Relaxed crystal structures

Pb3Ga3SbSi2O14 (P321), relaxed in HSE06:
{"group": "P321", "cell": {"a": 8.386, "c": 5.097}, "sites": [["Pb", "3e", 0.4215, 0, 0], ["Ga", "3f", 0.7459, 0, 0.5], ["Sb", "1a", 0, 0, 0], ["Si", "2d", "1/3", "2/3", 0.4725], ["O", "2d", "1/3", "2/3", 0.786], ["O", "6g", 0.0946, 0.2185, 0.7712], ["O", "6g", 0.1728, 0.7003, 0.3437]]}

Ca3Ga3NbSi2O14 (P321), relaxed in HSE06:
{"group": "P321", "cell": {"a": 8.12, "c": 4.979}, "sites": [["Ca", "3e", 0.4222, 0, 0], ["Ga", "3f", 0.7447, 0, 0.5], ["Nb", "1a", 0, 0, 0], ["Si", "2d", "1/3", "2/3", 0.4492], ["O", "2d", "1/3", "2/3", 0.7692], ["O", "6g", 0.0844, 0.2237, 0.7644], ["O", "6g", 0.155, 0.6777, 0.3112]]}
